Relaxed structures from a DFT study of a proton bound to O at the 180° domain wall on (100) in polar orthorhombic (Pca21) HfO2

They can include metastable forms and reference structures, such as a clean host or a free molecule. Learned potentials proposed many of the starting structures, and made any amorphous part.

The defect with the wall at one place (HHf64O128, charge +1), relaxed in r2SCAN+rVV10:
193
Lattice="5.0433 5.0175 0 -5.0433 5.0175 0 -0.0796 -0.0986 41.7542" pbc="T T T"
Hf 0.087 4.902 0.188
Hf 0.087 9.919 0.189
O -2.814 5.751 0.611
O 2.23 5.75 0.61
O -1.249 3.386 1.257
O -1.249 8.404 1.257
O 1.27 3.567 1.365
O 1.27 8.584 1.365
O -0.49 0.768 1.946
O -0.49 5.786 1.945
Hf -2.419 4.865 2.451
Hf 2.624 4.866 2.451
Hf 0.058 2.542 2.792
Hf 0.057 7.559 2.792
O -3.095 6.603 3.243
O 1.948 6.604 3.242
O -1.181 3.922 3.854
O 3.862 3.922 3.854
O -3.709 3.904 3.98
O 1.334 3.904 3.98
O -0.604 1.564 4.531
O -0.604 6.582 4.531
Hf -2.449 2.542 5.05
Hf -2.449 7.56 5.05
Hf 0.076 4.869 5.397
Hf 0.076 9.886 5.397
O -3.125 5.845 5.884
O 1.919 5.844 5.883
O -1.189 3.497 6.448
O -1.189 8.514 6.448
O 1.333 3.5 6.595
O 1.333 8.518 6.595
O -0.603 0.829 7.15
O -0.603 5.847 7.15
Hf -2.449 4.873 7.659
Hf 2.595 4.873 7.659
Hf 0.074 2.543 8.004
Hf 0.074 7.561 8.004
O -3.121 6.591 8.502
O 1.922 6.591 8.502
O -1.189 3.915 9.058
O 3.854 3.916 9.058
O -3.712 3.92 9.199
O 1.331 3.92 9.199
O -0.592 1.579 9.783
O -0.592 6.597 9.783
Hf -2.449 2.549 10.268
Hf -2.449 7.567 10.267
Hf 0.08 4.873 10.61
Hf 0.079 9.89 10.61
O -3.096 5.825 11.094
O 1.948 5.825 11.094
O -1.199 3.528 11.675
O -1.199 8.545 11.675
O 1.321 3.482 11.784
O 1.321 8.499 11.783
O -0.502 0.79 12.45
O -0.502 5.807 12.45
Hf -2.458 4.891 12.867
Hf 2.585 4.891 12.867
Hf 0.096 2.569 13.197
Hf 0.097 7.586 13.197
O -2.825 6.734 13.596
O 2.218 6.734 13.596
O -1.298 3.796 14.342
O 3.746 3.797 14.342
O -3.819 4.133 14.339
O 1.224 4.133 14.339
O 0.234 1.72 15.086
O 0.234 6.739 15.086
Hf 2.346 2.574 15.466
Hf 2.347 7.592 15.466
Hf -0.136 4.895 15.796
Hf 4.907 4.894 15.796
O -2.091 5.817 16.234
O 2.952 5.817 16.234
O 1.128 3.493 16.896
O 1.128 8.51 16.896
O -1.396 3.535 17.008
O -1.396 8.553 17.008
O 0.5 0.817 17.588
O 0.5 5.835 17.588
Hf -2.673 4.887 18.053
Hf 2.37 4.888 18.053
Hf -0.144 2.562 18.395
Hf -0.144 7.579 18.396
O -2 6.607 18.904
O 3.043 6.607 18.904
O -3.924 3.933 19.48
O 1.119 3.933 19.48
O -1.404 3.931 19.625
O 3.64 3.931 19.626
O 0.532 1.59 20.18
O 0.532 6.608 20.181
Hf 2.375 2.559 20.66
Hf 2.376 7.577 20.66
Hf -0.141 4.889 21.005
Hf 4.903 4.89 21.004
O -1.982 5.872 21.539
O 3.062 5.872 21.538
O 1.12 3.524 22.084
O 1.121 8.542 22.087
O -1.403 3.519 22.24
O -1.404 8.538 22.242
O 0.54 0.85 22.794
O 0.54 5.87 22.793
Hf -2.663 4.897 23.272
Hf 2.379 4.896 23.271
Hf -0.139 2.564 23.614
Hf -0.139 7.588 23.612
O -1.975 6.6 24.162
O 3.064 6.6 24.159
O -3.923 3.935 24.704
O 1.121 3.93 24.691
O -1.403 3.937 24.849
O 3.646 3.94 24.861
O 0.538 1.588 25.42
O 0.544 6.613 25.407
Hf -2.664 2.559 25.876
Hf 2.384 2.561 25.885
Hf -0.142 4.904 26.21
Hf 4.902 4.893 26.238
O -1.983 5.876 26.78
O 3.072 5.879 26.78
O 1.115 3.537 27.292
O 1.123 8.546 27.329
O -1.406 3.527 27.446
O -1.404 8.535 27.477
O 0.531 5.856 28.025
O 0.543 0.856 28.076
Hf -2.654 4.895 28.514
Hf 2.379 4.894 28.509
Hf -0.162 2.604 28.775
Hf -0.122 7.583 28.837
O -1.992 6.596 29.399
O 3.053 6.603 29.372
O 1.143 3.873 29.922
O -3.905 3.952 29.969
O -1.377 3.908 30.074
O 3.674 3.927 30.078
O 0.529 6.608 30.63
O 0.463 1.6 30.706
Hf -2.648 2.522 31.136
Hf 2.489 2.574 31.142
H 0.145 2.155 31.442
Hf -0.13 4.891 31.481
Hf -0.124 9.754 31.55
O -1.98 5.835 31.987
O 3.082 5.821 31.989
O 1.132 3.45 32.508
O 1.146 8.458 32.585
O -1.37 3.473 32.675
O -1.373 8.487 32.693
O 0.545 0.813 33.22
O 0.547 5.812 33.246
Hf -2.637 4.849 33.776
Hf 2.39 4.868 33.779
Hf -0.13 2.522 34.148
Hf -0.117 7.52 34.16
O -1.968 6.562 34.609
O 3.067 6.568 34.61
O -3.906 3.904 35.168
O 1.135 3.897 35.154
O -1.384 3.894 35.305
O 3.657 3.894 35.3
O 0.548 1.545 35.862
O 0.556 6.56 35.87
Hf -2.649 2.536 36.407
Hf 2.392 2.531 36.397
Hf -0.132 9.872 36.747
Hf -0.132 4.854 36.752
O -1.977 5.827 37.221
O 3.065 5.828 37.221
O 1.128 3.487 37.774
O 1.127 8.504 37.779
O -1.398 3.479 37.904
O -1.399 8.494 37.9
O 0.512 0.795 38.506
O 0.511 5.811 38.509
Hf -2.638 4.853 39.009
Hf 2.407 4.851 39.007
Hf -0.168 2.528 39.348
Hf -0.169 7.547 39.347
O -2.105 6.636 39.806
O 2.939 6.635 39.805
O -3.848 3.821 40.395
O 1.196 3.82 40.394
O -1.326 4.016 40.497
O 3.717 4.016 40.495
O 0.211 1.637 41.146
O 0.211 6.655 41.145
Hf -2.667 2.488 41.612
Hf 2.376 2.488 41.612

The defect with the wall at one place (HHf64O128, charge +1), relaxed in r2SCAN+rVV10:
193
Lattice="5.0433 5.0175 0 -5.0433 5.0175 0 -0.0796 -0.0986 41.7542" pbc="T T T"
Hf -4.943 4.937 0.153
Hf 0.1 4.937 0.153
O -2.783 5.788 0.609
O 2.259 5.788 0.609
O -1.237 3.412 1.256
O -1.237 8.43 1.257
O 1.283 3.604 1.362
O 1.283 8.622 1.362
O -0.464 0.793 1.948
O -0.464 5.811 1.948
Hf -2.397 4.896 2.417
Hf 2.646 4.896 2.417
Hf 0.075 2.574 2.756
Hf 0.074 7.591 2.756
O -3.076 6.631 3.247
O 1.969 6.631 3.246
O -1.162 3.949 3.85
O 3.881 3.949 3.85
O -3.689 3.936 3.98
O 1.354 3.937 3.979
O -0.583 1.596 4.533
O -0.583 6.614 4.533
Hf -2.428 2.568 5.014
Hf -2.429 7.586 5.014
Hf 0.095 4.896 5.362
Hf 0.095 9.915 5.362
O -3.109 5.88 5.891
O 1.935 5.88 5.891
O -1.169 3.53 6.442
O -1.169 8.547 6.445
O 1.354 3.527 6.596
O 1.355 8.547 6.598
O -0.588 0.858 7.15
O -0.587 5.877 7.149
Hf -2.427 4.904 7.626
Hf 2.616 4.904 7.627
Hf 0.09 2.572 7.97
Hf 0.09 7.596 7.968
O -3.112 6.608 8.513
O 1.927 6.608 8.515
O -1.171 3.938 9.048
O 3.873 3.943 9.06
O -3.695 3.948 9.216
O 1.354 3.945 9.204
O -0.587 1.595 9.775
O -0.592 6.621 9.763
Hf -2.433 2.567 10.24
Hf -2.429 7.584 10.231
Hf -4.952 4.899 10.594
Hf 0.092 4.911 10.565
O -3.122 5.885 11.135
O 1.934 5.881 11.134
O -1.166 3.542 11.647
O -1.173 8.552 11.685
O 1.356 3.533 11.801
O 1.353 8.541 11.832
O -0.594 0.861 12.431
O -0.582 5.862 12.38
Hf -2.43 4.899 12.864
Hf 2.603 4.901 12.869
Hf 0.111 2.61 13.13
Hf 0.071 7.588 13.192
O -3.105 6.608 13.727
O 1.94 6.601 13.753
O -1.194 3.878 14.277
O 3.853 3.957 14.324
O -3.726 3.932 14.433
O 1.325 3.912 14.429
O -0.582 6.613 14.985
O -0.515 1.604 15.06
Hf -2.543 2.578 15.498
Hf -2.448 7.544 15.491
H -0.198 2.158 15.797
Hf 0.077 4.895 15.836
Hf 0.07 9.758 15.905
O -3.137 5.826 16.344
O 1.926 5.84 16.342
O -1.186 3.454 16.863
O -1.2 8.463 16.94
O 1.316 3.478 17.032
O 1.319 8.491 17.049
O -0.6 0.817 17.574
O -0.603 5.816 17.6
Hf -2.444 4.872 18.135
Hf 2.582 4.852 18.131
Hf 0.074 2.525 18.503
Hf 0.06 7.523 18.515
O -3.123 6.571 18.965
O 1.911 6.565 18.964
O -1.191 3.9 19.509
O 3.85 3.907 19.523
O -3.714 3.895 19.657
O 1.328 3.895 19.662
O -0.605 1.548 20.214
O -0.613 6.563 20.223
Hf -2.451 2.532 20.754
Hf -2.454 7.555 20.764
Hf -4.965 4.858 21.1
Hf 0.079 4.857 21.106
O -3.119 5.829 21.572
O 1.923 5.828 21.572
O -1.184 3.486 22.127
O -1.184 8.503 22.133
O 1.334 3.488 22.273
O 1.335 8.503 22.269
O -0.587 0.812 22.848
O -0.586 5.829 22.85
Hf -2.444 4.857 23.366
Hf 2.601 4.859 23.368
Hf 0.086 2.529 23.711
Hf 0.087 7.549 23.71
O -3.084 6.604 24.164
O 1.96 6.605 24.164
O -1.189 3.885 24.745
O 3.855 3.886 24.746
O -3.713 3.927 24.857
O 1.33 3.927 24.858
O -0.493 1.602 25.519
O -0.492 6.62 25.518
Hf -2.448 2.526 25.967
Hf -2.447 7.544 25.967
Hf -4.927 4.846 26.298
Hf 0.114 4.846 26.297
O -2.815 5.699 26.666
O 2.224 5.699 26.667
O 1.236 3.288 27.416
O -1.285 3.623 27.411
O 1.237 8.306 27.416
O -1.285 8.643 27.411
O 0.245 0.689 28.157
O 0.24 5.706 28.157
Hf -2.675 4.854 28.566
Hf 2.366 4.854 28.566
Hf -0.123 2.531 28.897
Hf -0.123 7.549 28.897
O -2.079 6.635 29.301
O 2.965 6.634 29.301
O -3.901 3.943 29.971
O 1.142 3.942 29.972
O -1.381 3.895 30.078
O 3.662 3.895 30.078
O 0.516 1.598 30.659
O 0.516 6.615 30.658
Hf -2.658 2.552 31.154
Hf 2.385 2.552 31.154
Hf -0.13 4.875 31.497
Hf 4.913 4.875 31.496
O -1.988 5.843 31.968
O 3.055 5.843 31.969
O 1.133 3.503 32.556
O 1.134 8.52 32.556
O -1.39 3.509 32.696
O -1.39 8.527 32.696
O 0.543 0.833 33.251
O 0.543 5.851 33.251
Hf -2.651 4.88 33.76
Hf 2.392 4.88 33.76
Hf -0.129 2.55 34.105
Hf -0.129 7.568 34.105
O -1.975 6.596 34.602
O 3.068 6.596 34.602
O -3.91 3.925 35.16
O 1.134 3.925 35.16
O -1.387 3.927 35.307
O 3.656 3.927 35.307
O 0.548 1.58 35.869
O 0.548 6.597 35.869
Hf -2.651 2.557 36.367
Hf 2.392 2.557 36.367
Hf -0.126 4.883 36.715
Hf 4.918 4.883 36.715
O -1.971 5.86 37.222
O 3.072 5.86 37.222
O 1.135 3.52 37.775
O 1.135 8.538 37.775
O -1.393 3.503 37.901
O -1.393 8.521 37.901
O 0.521 0.822 38.51
O 0.521 5.84 38.511
Hf -2.629 4.883 38.973
Hf 2.414 4.883 38.973
Hf -0.154 2.56 39.313
Hf -0.154 7.577 39.313
O -2.085 6.66 39.807
O 2.959 6.659 39.807
O -3.838 3.856 40.391
O 1.205 3.856 40.391
O -1.319 4.042 40.497
O 3.724 4.042 40.497
O 0.238 1.673 41.145
O 0.237 6.691 41.145
Hf -2.653 2.523 41.576
Hf 2.39 2.523 41.576

The defect with the wall at one place (HHf64O128, charge +1), relaxed in r2SCAN+rVV10:
193
Lattice="5.0433 5.0175 0 -5.0433 5.0175 0 -0.0796 -0.0986 41.7542" pbc="T T T"
Hf 0.083 4.918 0.167
Hf 0.083 9.935 0.167
O -2.806 5.768 0.612
O 2.237 5.767 0.611
O -1.255 3.395 1.259
O -1.255 8.413 1.259
O 1.265 3.584 1.364
O 1.265 8.602 1.364
O -0.485 0.777 1.949
O -0.486 5.795 1.949
Hf -2.417 4.878 2.43
Hf 2.626 4.879 2.43
Hf 0.055 2.556 2.769
Hf 0.055 7.573 2.769
O -3.095 6.615 3.247
O 1.949 6.615 3.246
O -1.182 3.933 3.854
O 3.862 3.933 3.854
O -3.709 3.919 3.98
O 1.334 3.919 3.98
O -0.603 1.579 4.535
O -0.603 6.597 4.535
Hf -2.449 2.553 5.027
Hf -2.449 7.57 5.027
Hf 0.075 4.879 5.375
Hf 0.075 9.897 5.375
O -3.126 5.859 5.889
O 1.917 5.859 5.888
O -1.19 3.512 6.447
O -1.19 8.529 6.448
O 1.332 3.51 6.594
O 1.332 8.528 6.594
O -0.603 0.84 7.155
O -0.603 5.857 7.155
Hf -2.449 4.887 7.637
Hf 2.594 4.887 7.637
Hf 0.072 2.558 7.982
Hf 0.072 7.575 7.983
O -3.124 6.601 8.507
O 1.92 6.602 8.507
O -1.191 3.925 9.059
O 3.852 3.926 9.059
O -3.714 3.935 9.198
O 1.329 3.936 9.197
O -0.593 1.594 9.789
O -0.593 6.611 9.79
Hf -2.451 2.56 10.246
Hf -2.452 7.577 10.245
Hf 0.076 4.882 10.589
Hf 0.076 9.901 10.588
O -3.099 5.838 11.099
O 1.944 5.839 11.098
O -1.202 3.541 11.678
O -1.202 8.559 11.678
O 1.318 3.49 11.78
O 1.318 8.51 11.783
O -0.505 0.8 12.456
O -0.506 5.818 12.459
Hf -2.461 4.903 12.847
Hf 2.583 4.903 12.845
Hf 0.092 2.58 13.18
Hf 0.087 7.604 13.175
O -2.824 6.747 13.598
O 2.211 6.744 13.596
O -1.301 3.804 14.341
O 3.747 3.817 14.349
O -3.821 4.147 14.345
O 1.222 4.147 14.33
O 0.237 1.731 15.098
O 0.231 6.764 15.092
Hf 2.348 2.587 15.447
Hf 2.335 7.6 15.442
Hf -0.138 4.917 15.762
Hf 4.906 4.908 15.791
O -2.1 5.832 16.242
O 2.952 5.831 16.24
O 1.124 3.516 16.872
O 1.13 8.525 16.911
O -1.401 3.552 16.985
O -1.397 8.561 17.016
O 0.499 0.831 17.64
O 0.485 5.827 17.594
Hf -2.666 4.896 18.054
Hf 2.367 4.892 18.05
Hf -0.168 2.61 18.316
Hf -0.129 7.587 18.379
O -2.017 6.611 18.914
O 3.026 6.618 18.884
O 1.14 3.882 19.476
O -3.907 3.96 19.52
O -1.381 3.909 19.614
O 3.67 3.928 19.617
O 0.447 1.607 20.248
O 0.515 6.618 20.176
Hf 2.484 2.577 20.68
Hf 2.388 7.543 20.673
H 0.136 2.161 20.986
Hf -0.132 4.892 21.02
Hf -0.127 9.756 21.089
O -1.987 5.837 21.519
O 3.075 5.823 21.521
O 1.131 3.448 22.05
O 1.145 8.459 22.126
O -1.372 3.477 22.216
O -1.375 8.491 22.233
O 0.543 0.814 22.757
O 0.546 5.812 22.784
Hf -2.639 4.851 23.315
Hf 2.388 4.87 23.318
Hf -0.129 2.524 23.687
Hf -0.115 7.521 23.698
O -1.964 6.561 24.148
O 3.071 6.566 24.149
O -3.905 3.906 24.707
O 1.136 3.9 24.693
O 3.658 3.89 24.846
O -1.384 3.89 24.85
O 0.557 1.544 25.391
O 0.565 6.559 25.399
Hf -2.645 2.535 25.95
Hf 2.396 2.53 25.94
Hf -0.13 4.857 26.288
Hf -0.13 9.875 26.282
O -1.965 5.835 26.763
O 3.077 5.836 26.763
O 1.129 3.484 27.311
O 1.129 8.501 27.316
O -1.391 3.493 27.472
O -1.392 8.509 27.468
O 0.556 0.824 28.006
O 0.555 5.84 28.009
Hf -2.653 4.861 28.556
Hf 2.392 4.859 28.554
Hf -0.132 2.524 28.896
Hf -0.133 7.543 28.896
O -1.97 6.571 29.38
O 3.074 6.57 29.38
O -3.917 3.904 29.928
O 1.126 3.903 29.926
O -1.394 3.898 30.087
O 3.649 3.898 30.086
O 0.554 1.549 30.624
O 0.554 6.567 30.624
Hf -2.656 2.534 31.165
Hf 2.388 2.535 31.165
Hf -0.137 4.866 31.506
Hf -0.136 9.883 31.506
O -1.972 5.841 31.996
O 3.071 5.841 31.996
O 1.123 3.493 32.542
O 1.124 8.51 32.543
O -1.398 3.496 32.701
O -1.398 8.513 32.701
O 0.548 0.829 33.243
O 0.548 5.847 33.243
Hf -2.657 4.866 33.774
Hf 2.386 4.866 33.774
Hf -0.14 2.533 34.117
Hf -0.14 7.551 34.117
O -1.979 6.578 34.611
O 3.065 6.578 34.611
O -3.923 3.908 35.157
O 1.121 3.908 35.157
O -1.399 3.91 35.312
O 3.644 3.91 35.312
O 0.541 1.559 35.867
O 0.541 6.577 35.867
Hf -2.663 2.541 36.381
Hf 2.38 2.541 36.381
Hf -0.14 4.869 36.728
Hf 4.903 4.869 36.728
O -1.984 5.844 37.226
O 3.059 5.843 37.226
O 1.12 3.504 37.776
O 1.119 8.521 37.776
O -1.408 3.489 37.905
O -1.408 8.506 37.905
O 0.507 0.808 38.511
O 0.507 5.825 38.511
Hf -2.645 4.866 38.987
Hf 2.399 4.866 38.987
Hf -0.172 2.543 39.326
Hf -0.172 7.561 39.326
O -2.102 6.644 39.81
O 2.941 6.644 39.809
O -3.855 3.837 40.393
O 1.188 3.837 40.393
O -1.335 4.026 40.5
O 3.709 4.026 40.5
O 0.218 1.654 41.147
O 0.218 6.672 41.147
Hf -2.672 2.504 41.59
Hf 2.371 2.504 41.59

The defect with the wall at one place (HHf64O128, charge +1), relaxed in r2SCAN+rVV10:
193
Lattice="5.0433 5.0175 0 -5.0433 5.0175 0 -0.0796 -0.0986 41.7542" pbc="T T T"
Hf 0.082 4.918 0.166
Hf 0.082 9.936 0.166
O -2.808 5.768 0.612
O 2.236 5.768 0.611
O -1.256 3.397 1.259
O -1.255 8.414 1.259
O 1.264 3.585 1.364
O 1.264 8.603 1.364
O -0.487 0.778 1.948
O -0.487 5.796 1.949
Hf -2.419 4.88 2.43
Hf 2.624 4.88 2.43
Hf 0.054 2.557 2.769
Hf 0.054 7.574 2.769
O -3.097 6.615 3.247
O 1.947 6.616 3.247
O -1.183 3.934 3.853
O 3.86 3.934 3.853
O -3.711 3.92 3.981
O 1.333 3.92 3.981
O -0.605 1.58 4.533
O -0.606 6.598 4.533
Hf -2.45 2.554 5.028
Hf -2.45 7.572 5.028
Hf 0.073 4.882 5.375
Hf 0.073 9.899 5.375
O -3.13 5.864 5.891
O 1.914 5.863 5.89
O -1.191 3.514 6.446
O -1.191 8.532 6.447
O 1.332 3.515 6.598
O 1.332 8.532 6.598
O -0.609 0.845 7.149
O -0.609 5.862 7.149
Hf -2.449 4.89 7.639
Hf 2.594 4.891 7.639
Hf 0.069 2.56 7.982
Hf 0.069 7.577 7.982
O -3.133 6.598 8.513
O 1.911 6.599 8.512
O -1.191 3.929 9.057
O 3.852 3.929 9.058
O -3.713 3.935 9.21
O 1.33 3.935 9.208
O -0.609 1.587 9.77
O -0.608 6.604 9.771
Hf -2.452 2.56 10.248
Hf -2.453 7.577 10.247
Hf 0.071 4.89 10.592
Hf 0.072 9.908 10.591
O -3.128 5.867 11.126
O 1.915 5.866 11.125
O -1.192 3.528 11.672
O -1.193 8.546 11.672
O 1.328 3.512 11.811
O 1.329 8.534 11.815
O -0.593 0.842 12.406
O -0.595 5.862 12.407
Hf -2.451 4.894 12.857
Hf 2.592 4.893 12.855
Hf 0.075 2.571 13.2
Hf 0.073 7.595 13.198
O -3.102 6.631 13.72
O 1.94 6.632 13.712
O -1.201 3.911 14.289
O 3.845 3.922 14.297
O -3.726 3.965 14.404
O 1.32 3.965 14.387
O -0.514 1.636 15.086
O -0.505 6.668 15.073
Hf -2.47 2.546 15.453
Hf -2.456 7.574 15.454
Hf -4.941 4.882 15.806
Hf 0.093 4.887 15.776
O -2.828 5.734 16.222
O 2.187 5.731 16.218
O 1.221 3.319 16.93
O -1.305 3.648 16.939
O 1.225 8.334 16.967
O -1.298 8.68 16.966
O 0.255 0.724 17.746
O 0.199 5.704 17.708
Hf -2.692 4.871 18.079
Hf 2.335 4.865 18.073
Hf -0.158 2.594 18.325
Hf -0.126 7.564 18.386
O 2.928 6.642 18.829
O -2.122 6.643 18.867
O 1.138 3.899 19.507
O -3.902 3.972 19.546
O -1.38 3.877 19.617
O 3.671 3.899 19.613
O 0.477 6.637 20.198
O 0.409 1.619 20.264
Hf 2.47 2.571 20.683
Hf 2.374 7.54 20.673
H 0.113 2.172 21.009
Hf -0.142 4.886 21.023
Hf -0.138 9.75 21.087
O -2.007 5.823 21.502
O 3.053 5.808 21.503
O 1.124 3.439 22.061
O 1.138 8.453 22.132
O -1.38 3.472 22.218
O -1.383 8.486 22.234
O 0.528 0.807 22.759
O 0.534 5.804 22.787
Hf -2.649 4.845 23.314
Hf 2.379 4.864 23.318
Hf -0.134 2.52 23.691
Hf -0.122 7.518 23.697
O -1.974 6.558 24.142
O 3.061 6.563 24.144
O -3.91 3.904 24.709
O 1.131 3.898 24.697
O 3.652 3.886 24.845
O -1.39 3.886 24.851
O 0.551 1.541 25.393
O 0.558 6.557 25.401
Hf -2.651 2.531 25.949
Hf 2.392 2.526 25.94
Hf -0.134 4.853 26.289
Hf -0.135 9.871 26.283
O -1.97 5.831 26.761
O 3.072 5.832 26.761
O 1.126 3.48 27.312
O 1.126 8.497 27.317
O -1.394 3.49 27.471
O -1.395 8.505 27.468
O 0.552 0.82 28.006
O 0.551 5.836 28.009
Hf -2.656 4.858 28.555
Hf 2.389 4.856 28.554
Hf -0.135 2.522 28.896
Hf -0.136 7.54 28.896
O -1.973 6.569 29.379
O 3.071 6.568 29.379
O -3.92 3.901 29.928
O 1.124 3.9 29.926
O -1.397 3.895 30.087
O 3.647 3.896 30.086
O 0.552 1.547 30.624
O 0.552 6.565 30.624
Hf -2.658 2.532 31.165
Hf 2.386 2.532 31.165
Hf -0.138 4.863 31.506
Hf -0.138 9.881 31.506
O -1.974 5.84 31.995
O 3.069 5.839 31.995
O 1.122 3.491 32.542
O 1.122 8.509 32.543
O -1.399 3.494 32.701
O -1.399 8.512 32.701
O 0.547 0.827 33.242
O 0.546 5.845 33.243
Hf -2.658 4.864 33.774
Hf 2.385 4.864 33.774
Hf -0.141 2.532 34.116
Hf -0.141 7.55 34.116
O -1.979 6.577 34.611
O 3.064 6.577 34.611
O -3.923 3.907 35.157
O 1.12 3.907 35.157
O -1.4 3.909 35.312
O 3.643 3.909 35.312
O 0.541 1.558 35.867
O 0.541 6.576 35.867
Hf -2.664 2.541 36.381
Hf 2.38 2.541 36.381
Hf -0.14 4.868 36.728
Hf 4.903 4.868 36.728
O -1.984 5.843 37.225
O 3.059 5.843 37.225
O 1.12 3.503 37.776
O 1.12 8.521 37.776
O -1.408 3.489 37.905
O -1.408 8.506 37.905
O 0.507 0.807 38.511
O 0.507 5.825 38.511
Hf -2.645 4.866 38.987
Hf 2.399 4.866 38.987
Hf -0.172 2.543 39.326
Hf -0.172 7.561 39.326
O -2.103 6.644 39.809
O 2.941 6.644 39.809
O -3.855 3.838 40.393
O 1.188 3.838 40.393
O -1.335 4.026 40.499
O 3.708 4.026 40.499
O 0.218 1.655 41.146
O 0.218 6.672 41.146
Hf -2.672 2.505 41.589
Hf 2.371 2.505 41.59

The defect with the wall at one place (HHf64O128, charge +1), relaxed in r2SCAN+rVV10:
193
Lattice="5.0433 5.0175 0 -5.0433 5.0175 0 -0.0796 -0.0986 41.7542" pbc="T T T"
Hf 0.082 4.919 0.167
Hf 0.082 9.937 0.167
O -2.808 5.769 0.611
O 2.235 5.769 0.611
O -1.256 3.396 1.258
O -1.256 8.414 1.258
O 1.264 3.586 1.365
O 1.264 8.603 1.365
O -0.487 0.778 1.948
O -0.487 5.796 1.949
Hf -2.418 4.88 2.43
Hf 2.625 4.88 2.43
Hf 0.054 2.557 2.769
Hf 0.054 7.574 2.769
O -3.097 6.615 3.247
O 1.947 6.615 3.247
O -1.182 3.933 3.852
O 3.861 3.933 3.852
O -3.71 3.919 3.982
O 1.334 3.919 3.982
O -0.606 1.579 4.532
O -0.606 6.596 4.532
Hf -2.45 2.553 5.028
Hf -2.45 7.571 5.028
Hf 0.074 4.881 5.375
Hf 0.074 9.898 5.375
O -3.13 5.863 5.891
O 1.913 5.863 5.891
O -1.19 3.512 6.445
O -1.19 8.53 6.445
O 1.333 3.514 6.599
O 1.333 8.532 6.6
O -0.61 0.844 7.147
O -0.61 5.861 7.147
Hf -2.449 4.889 7.639
Hf 2.595 4.889 7.639
Hf 0.069 2.557 7.981
Hf 0.069 7.574 7.982
O -3.136 6.594 8.514
O 1.908 6.594 8.514
O -1.191 3.926 9.056
O 3.853 3.926 9.056
O -3.712 3.93 9.213
O 1.331 3.93 9.213
O -0.614 1.581 9.764
O -0.614 6.599 9.764
Hf -2.451 2.556 10.249
Hf -2.452 7.574 10.249
Hf 0.069 4.888 10.592
Hf 0.069 9.906 10.591
O -3.137 5.87 11.131
O 1.906 5.87 11.131
O -1.192 3.524 11.671
O -1.192 8.542 11.67
O 1.329 3.514 11.825
O 1.33 8.534 11.826
O -0.61 0.849 12.386
O -0.611 5.868 12.387
Hf -2.453 4.894 12.858
Hf 2.59 4.894 12.858
Hf 0.07 2.563 13.203
Hf 0.069 7.586 13.2
O -3.13 6.603 13.745
O 1.913 6.606 13.742
O -1.194 3.928 14.285
O 3.85 3.929 14.286
O -3.719 3.943 14.433
O 1.327 3.942 14.426
O -0.597 1.597 15.027
O -0.596 6.619 15.022
Hf -2.456 2.56 15.467
Hf -2.449 7.579 15.466
Hf -4.967 4.888 15.82
Hf 0.073 4.893 15.801
O -3.109 5.851 16.349
O 1.931 5.85 16.337
O -1.194 3.541 16.898
O -1.198 8.565 16.905
O 1.328 3.509 16.998
O 1.325 8.521 17.019
O -0.523 0.814 17.722
O -0.537 5.807 17.697
Hf -2.47 4.893 18.095
Hf 2.579 4.906 18.089
Hf 0.1 2.618 18.35
Hf 0.093 7.582 18.391
O 2.134 6.724 18.829
O -2.897 6.718 18.852
O -1.303 3.722 19.572
O 3.738 3.78 19.557
O -3.832 4.137 19.598
O 1.211 4.113 19.573
O 0.175 6.762 20.326
O 0.236 1.707 20.358
Hf 2.408 2.567 20.701
Hf 2.286 7.555 20.701
Hf -0.148 4.902 21.037
H -0.201 2.223 21.051
Hf -0.142 9.762 21.086
O 2.993 5.798 21.437
O -2.096 5.778 21.455
O 1.135 3.445 22.105
O -1.377 3.473 22.204
O -1.387 8.514 22.241
O 1.126 8.457 22.163
O 0.493 0.792 22.784
O 0.515 5.802 22.798
Hf -2.662 4.848 23.316
Hf 2.373 4.86 23.318
Hf -0.133 2.528 23.698
Hf -0.138 7.529 23.701
O -1.997 6.571 24.125
O 3.046 6.576 24.127
O -3.917 3.912 24.718
O 1.13 3.912 24.712
O -1.395 3.894 24.846
O 3.646 3.889 24.853
O 0.54 1.553 25.403
O 0.542 6.568 25.404
Hf -2.658 2.535 25.945
Hf 2.385 2.533 25.945
Hf -0.138 4.858 26.292
Hf -0.139 9.875 26.287
O -1.978 5.834 26.758
O 3.062 5.835 26.758
O 1.123 3.482 27.319
O 1.122 8.499 27.32
O -1.399 3.493 27.469
O -1.399 8.511 27.471
O 0.546 0.821 28.01
O 0.544 5.838 28.012
Hf -2.66 4.861 28.555
Hf 2.384 4.861 28.556
Hf -0.139 2.526 28.898
Hf -0.139 7.545 28.898
O -1.978 6.572 29.379
O 3.066 6.572 29.379
O -3.923 3.906 29.93
O 1.121 3.905 29.929
O -1.4 3.899 30.086
O 3.643 3.899 30.087
O 0.547 1.551 30.625
O 0.547 6.569 30.626
Hf -2.661 2.536 31.166
Hf 2.382 2.535 31.166
Hf -0.141 4.867 31.507
Hf 4.902 4.866 31.508
O -1.977 5.842 31.996
O 3.066 5.842 31.996
O 1.119 3.494 32.544
O 1.119 8.511 32.544
O -1.402 3.497 32.702
O -1.402 8.514 32.702
O 0.544 0.83 33.243
O 0.543 5.847 33.243
Hf -2.661 4.867 33.775
Hf 2.382 4.867 33.775
Hf -0.143 2.535 34.117
Hf -0.144 7.552 34.118
O -1.982 6.579 34.611
O 3.062 6.579 34.611
O -3.925 3.909 35.158
O 1.118 3.909 35.158
O -1.402 3.911 35.312
O 3.641 3.911 35.312
O 0.538 1.56 35.867
O 0.538 6.578 35.867
Hf -2.666 2.542 36.382
Hf 2.378 2.542 36.382
Hf -0.142 4.87 36.729
Hf 4.901 4.87 36.729
O -1.986 5.845 37.226
O 3.057 5.845 37.226
O 1.118 3.505 37.776
O 1.118 8.522 37.776
O -1.409 3.49 37.905
O -1.409 8.507 37.905
O 0.505 0.808 38.511
O 0.505 5.826 38.511
Hf -2.646 4.867 38.987
Hf 2.397 4.867 38.987
Hf -0.173 2.544 39.327
Hf -0.173 7.561 39.327
O -2.104 6.645 39.809
O 2.939 6.645 39.809
O -3.856 3.838 40.393
O 1.188 3.838 40.393
O -1.336 4.027 40.499
O 3.708 4.027 40.499
O 0.216 1.655 41.147
O 0.216 6.673 41.147
Hf -2.673 2.505 41.59
Hf 2.37 2.505 41.59
